Relaxed structures from a DFT study of P2 adsorbed on Ni-terminated δ-Ni2Si(100) (axes b < a < c)

They can include metastable forms and reference structures, such as a clean host or a free molecule. Learned potentials proposed many of the starting structures, and made any amorphous part.

A slab (Ni48P2Si24), relaxed in rev-vdW-DF2 with the first 32 atoms held:
74
Lattice="10.2355 0 0 -0.551 10.2207 0 0 0 22.5" pbc="T T F"
Ni 0.311 1.679 6
Ni 7.85 4.234 6
Ni 5.154 6.789 6
Ni 2.457 9.344 6
Ni 4.737 0.949 6.646
Ni 2.041 3.504 6.646
Ni 9.58 6.059 6.646
Ni 6.883 8.614 6.646
Si 9.008 0.055 6.872
Si 6.311 2.61 6.872
Si 3.615 5.165 6.872
Si 0.918 7.72 6.872
Si 2.542 1.332 7.232
Si -0.155 3.887 7.232
Si 7.384 6.443 7.232
Si 4.687 8.998 7.232
Ni 8.507 2.226 7.459
Ni 5.81 4.782 7.459
Ni 3.114 7.337 7.459
Ni 0.417 9.892 7.459
Ni 6.777 0.401 8.104
Ni 4.081 2.956 8.104
Ni 1.384 5.511 8.104
Ni 8.923 8.067 8.104
Ni 0.762 2.154 8.508
Ni 8.3 4.709 8.508
Ni 5.604 7.264 8.508
Ni 2.907 9.819 8.508
Ni 9.268 0.329 9.154
Ni 6.571 2.884 9.154
Ni 3.874 5.439 9.154
Ni 1.178 7.994 9.154
Si 4.982 1.207 9.299
Si 2.286 3.787 9.34
Si 7.152 8.875 9.34
Si 9.842 6.336 9.376
Si 8.755 2.475 9.751
Si 6.045 5.043 9.751
Si 3.351 7.577 9.799
Si 0.644 10.142 9.799
Ni 2.774 1.592 9.917
Ni 4.934 9.244 9.917
Ni 0.078 4.137 9.956
Ni 7.62 6.689 9.956
Ni 1.796 5.966 10.538
Ni 9.355 8.502 10.538
Ni 7.29 0.818 10.562
Ni 4.469 3.49 10.562
Ni 7.883 4.269 10.97
Ni 0.262 1.723 11.093
Ni 5.2 6.742 11.093
Ni 2.5 9.39 11.058
Ni 4.704 0.913 11.532
Ni 2.037 3.484 11.575
Ni 9.547 6.025 11.616
Ni 6.863 8.61 11.575
Si 6.264 2.56 11.72
Si 8.942 0.022 12.245
Si 2.49 1.328 12.234
Si 3.586 5.097 12.245
Ni 3.081 7.311 12.228
Si 4.686 8.946 12.234
Ni 0.393 9.858 12.228
Si -0.142 3.872 12.299
Si 7.368 6.454 12.299
Si 0.842 7.64 12.309
Ni 8.428 2.285 12.435
Ni 5.873 4.706 12.435
Ni 1.38 5.473 12.908
Ni 8.884 8.061 12.908
Ni 6.676 0.376 12.96
Ni 4.061 2.854 12.96
P 7.068 3.408 13.868
P 5.514 1.769 14.183

A slab (Ni48P2Si24), relaxed in rev-vdW-DF2 with the first 32 atoms held:
74
Lattice="10.2355 0 0 -0.551 10.2207 0 0 0 22.5" pbc="T T F"
Ni 0.311 1.679 6
Ni 7.85 4.234 6
Ni 5.154 6.789 6
Ni 2.457 9.344 6
Ni 4.737 0.949 6.646
Ni 2.041 3.504 6.646
Ni 9.58 6.059 6.646
Ni 6.883 8.614 6.646
Si 9.008 0.055 6.872
Si 6.311 2.61 6.872
Si 3.615 5.165 6.872
Si 0.918 7.72 6.872
Si 2.542 1.332 7.232
Si -0.155 3.887 7.232
Si 7.384 6.443 7.232
Si 4.687 8.998 7.232
Ni 8.507 2.226 7.459
Ni 5.81 4.782 7.459
Ni 3.114 7.337 7.459
Ni 0.417 9.892 7.459
Ni 6.777 0.401 8.104
Ni 4.081 2.956 8.104
Ni 1.384 5.511 8.104
Ni 8.923 8.067 8.104
Ni 0.762 2.154 8.508
Ni 8.3 4.709 8.508
Ni 5.604 7.264 8.508
Ni 2.907 9.819 8.508
Ni 9.268 0.329 9.154
Ni 6.571 2.884 9.154
Ni 3.874 5.439 9.154
Ni 1.178 7.994 9.154
Si 4.999 1.225 9.282
Si 2.296 3.791 9.33
Si 7.156 8.885 9.33
Si 9.843 6.338 9.361
Si 8.733 2.462 9.793
Si 6.033 5.021 9.793
Si 3.349 7.581 9.769
Si 0.648 10.14 9.769
Ni 2.771 1.594 9.89
Ni 0.078 4.137 9.926
Ni 7.621 6.689 9.926
Ni 4.937 9.24 9.89
Ni 7.207 0.829 10.568
Ni 4.485 3.408 10.568
Ni 1.839 6.011 10.584
Ni 9.397 8.547 10.583
Ni 2.461 9.348 11.002
Ni 0.31 1.645 11.081
Ni 7.852 4.236 11.056
Ni 5.119 6.786 11.081
Ni 4.689 0.898 11.474
Ni 2.002 3.515 11.549
Ni 6.896 8.576 11.549
Ni 9.511 5.987 11.58
Si 2.445 1.375 12.175
Si 6.236 2.531 12.191
Si 4.735 8.903 12.175
Ni 8.455 2.167 12.273
Si -0.192 3.831 12.251
Ni 5.754 4.726 12.273
Si 3.525 5.104 12.285
Si 7.33 6.402 12.251
Si 0.773 7.567 12.267
Si 8.401 10.182 12.285
Ni 3.063 7.367 12.44
Ni 0.449 9.843 12.439
Ni 6.65 0.319 12.948
Ni 4.005 2.824 12.948
Ni 1.312 5.444 12.923
Ni 8.86 7.991 12.923
P 2.402 9.287 13.434
P 4.673 0.88 13.857

A slab (Ni48P2Si24), relaxed in rev-vdW-DF2 with the first 32 atoms held:
74
Lattice="10.2355 0 0 -0.551 10.2207 0 0 0 22.5" pbc="T T F"
Ni 0.311 1.679 6
Ni 7.85 4.234 6
Ni 5.154 6.789 6
Ni 2.457 9.344 6
Ni 4.737 0.949 6.646
Ni 2.041 3.504 6.646
Ni 9.58 6.059 6.646
Ni 6.883 8.614 6.646
Si 9.008 0.055 6.872
Si 6.311 2.61 6.872
Si 3.615 5.165 6.872
Si 0.918 7.72 6.872
Si 2.542 1.332 7.232
Si -0.155 3.887 7.232
Si 7.384 6.443 7.232
Si 4.687 8.998 7.232
Ni 8.507 2.226 7.459
Ni 5.81 4.782 7.459
Ni 3.114 7.337 7.459
Ni 0.417 9.892 7.459
Ni 6.777 0.401 8.104
Ni 4.081 2.956 8.104
Ni 1.384 5.511 8.104
Ni 8.923 8.067 8.104
Ni 0.762 2.154 8.508
Ni 8.3 4.709 8.508
Ni 5.604 7.264 8.508
Ni 2.907 9.819 8.508
Ni 9.268 0.329 9.154
Ni 6.571 2.884 9.154
Ni 3.874 5.439 9.154
Ni 1.178 7.994 9.154
Si 4.989 1.227 9.337
Si 9.844 6.326 9.337
Si 7.141 8.887 9.328
Si 2.297 3.775 9.352
Si 8.747 2.482 9.757
Si 6.041 5.038 9.784
Si 3.357 7.581 9.784
Si 0.659 10.146 9.757
Ni 2.77 1.581 9.946
Ni 0.081 4.128 9.946
Ni 7.631 6.702 9.924
Ni 4.934 9.259 9.924
Ni 4.478 3.422 10.532
Ni 1.827 5.934 10.532
Ni 7.207 0.905 10.567
Ni 9.403 8.523 10.568
Ni 0.282 1.649 11.047
Ni 7.87 4.218 11.054
Ni 5.226 6.866 11.053
Ni 2.441 9.363 11.054
Ni 4.703 0.9 11.56
Ni 1.983 3.443 11.59
Ni 9.533 6.022 11.56
Ni 6.889 8.62 11.566
Si 8.975 0.02 12.051
Si 6.204 2.57 12.122
Si 0.883 7.61 12.122
Ni 5.759 4.782 12.215
Ni 3.116 7.286 12.215
Si 2.518 1.292 12.28
Si -0.194 3.861 12.28
Si 3.515 5.06 12.315
Si 7.372 6.421 12.252
Si 4.666 8.985 12.252
Ni 8.453 2.23 12.448
Ni 0.424 9.838 12.446
Ni 4.042 2.896 12.886
Ni 1.325 5.469 12.886
Ni 6.718 0.406 12.955
Ni 8.93 8.009 12.955
P 8.372 0.997 14.282
P 9.434 9.693 14.281
